Relaxed structures from a DFT study of acetylacetone (enol) adsorbed on hydroxylated bixbyite In2O3(111), with 3.4 bridging OH per nm²

They can include metastable forms and reference structures, such as a clean host or a free molecule. Learned potentials proposed many of the starting structures, and made any amorphous part.

A slab (H12In48O78), relaxed in r2SCAN+rVV10 with the first 49 atoms held:
138
Lattice="14.3236 0 0 -7.1618 12.4046 0 0 0 28" pbc="T T F"
H 4.276 0.312 5.001
H 11.913 3.546 5
H 5.291 8.563 5
H 0.086 6.326 5.257
H -1.729 9.163 5.256
H 1.632 9.319 5.257
O 4.125 0.157 5.938
O 12.12 3.493 5.937
O 5.232 8.755 5.94
O -0.043 6.332 6.211
O 1.694 9.202 6.211
O -1.659 9.272 6.21
O 3.449 5.996 6.622
O -3.696 6.417 6.621
O 0.241 12.394 6.621
O 8.838 3.029 6.812
O 5.363 3.233 6.812
O 7.277 6.14 6.812
O 10.528 0.131 6.859
O 2.008 3.218 6.858
O 8.942 9.053 6.859
In -1.904 5.331 7.169
In 3.492 8.091 7.17
In -1.595 11.385 7.169
In 3.666 1.933 7.328
In 7.031 1.986 7.265
In 10.812 2.209 7.328
In 9.084 5.096 7.264
In 5.364 5.319 7.264
In 7 8.26 7.328
In -0.003 8.269 7.389
In 1.7 5.216 7.525
In -3.497 8.32 7.525
In 1.79 11.269 7.525
In 0.347 2.245 7.673
In -5.394 10.978 7.673
In 5.04 11.583 7.672
O 1.87 0.644 7.817
O 12.826 1.298 7.816
O 6.782 10.46 7.818
O -0.257 4.351 8.133
O 3.517 10.007 8.134
O -3.268 10.448 8.133
O 5.279 0.783 8.196
O 11.002 4.181 8.196
O 5.197 7.437 8.195
O -1.653 7.294 8.305
O 1.667 7.327 8.305
O -0.021 10.185 8.306
O 7.291 2.269 9.326
O 5.435 4.928 9.319
O 8.694 5.208 9.312
O 10.552 1.846 9.534
O 7.457 8.217 9.521
O 3.464 2.35 9.555
O 1.941 4.874 9.717
O -3.908 8.276 9.68
O 1.962 11.652 9.69
O -5.548 11.104 9.841
O 0.299 2.034 9.855
O 5.254 11.646 9.856
In 2.055 0.825 10.116
In 5.396 1.305 10.203
In 12.544 1.346 10.184
In 10.486 4.031 10.198
In 5.618 7.082 10.174
In 6.88 10.187 10.168
In -0.017 4.171 10.341
In -3.542 10.306 10.339
In 3.551 10.321 10.35
In 7.14 4.141 10.358
In 8.914 6.974 10.449
In -2.075 7.385 10.447
In 8.746 1.209 10.456
In 3.808 4.222 10.509
In 1.786 6.922 10.452
In 0.267 10.52 10.451
O -0.295 6.271 10.819
O 1.892 8.995 10.816
O -1.572 9.533 10.791
O -3.257 12.368 10.931
O -1.933 3.394 10.956
O 5.192 9.029 10.954
O 6.872 0.127 11.112
O 10.799 5.898 11.104
O 3.829 6.399 11.052
O 5.52 3.088 11.393
O 8.857 3.341 11.369
O 6.987 6.022 11.382
O 1.636 0.857 12.238
O 12.663 0.963 12.335
O 7.178 10.474 12.308
O 9.001 7.483 12.45
O 9.14 0.897 12.466
O 0.284 3.938 12.535
O -3.84 10.161 12.513
O 3.593 10.671 12.516
O -2.029 7.612 12.645
O 0.44 10.377 12.644
O 3.278 4.171 12.666
O 1.645 6.82 12.713
In -0.354 6.258 13.041
In -1.6 9.61 13.043
In -1.684 3.112 13.117
In 1.966 9.032 13.057
In 5.339 9.453 13.112
In -3.621 12.243 13.09
In 1.867 2.73 13.211
In 3.709 6.211 13.16
In 7.14 12.367 13.226
In 7.334 0.042 13.308
In 10.644 6.337 13.304
In 8.973 2.964 13.438
In 7.325 6.315 13.443
In 10.83 0.19 13.459
In 5.233 3.175 13.475
In 8.765 9.291 13.459
O -1.953 5.117 13.793
O 3.76 8.201 13.813
O -1.739 11.571 13.805
O 3.659 1.794 13.939
O 7.043 2.153 13.894
O 8.97 5.05 13.9
O 5.501 5.264 13.897
O 10.91 2.301 14.035
O 6.894 8.313 14.031
O 0.013 8.28 14.279
O 0.135 1.89 14.404
O -5.496 11.39 14.402
O 5.461 11.467 14.426
O -4.15 8.082 14.719
O 1.922 11.956 14.716
H -0.012 8.294 15.241
H 0.113 1.874 15.366
H 5.525 11.335 15.377
H -5.412 11.487 15.357
H -4.357 7.883 15.636
H 1.859 12.205 15.642
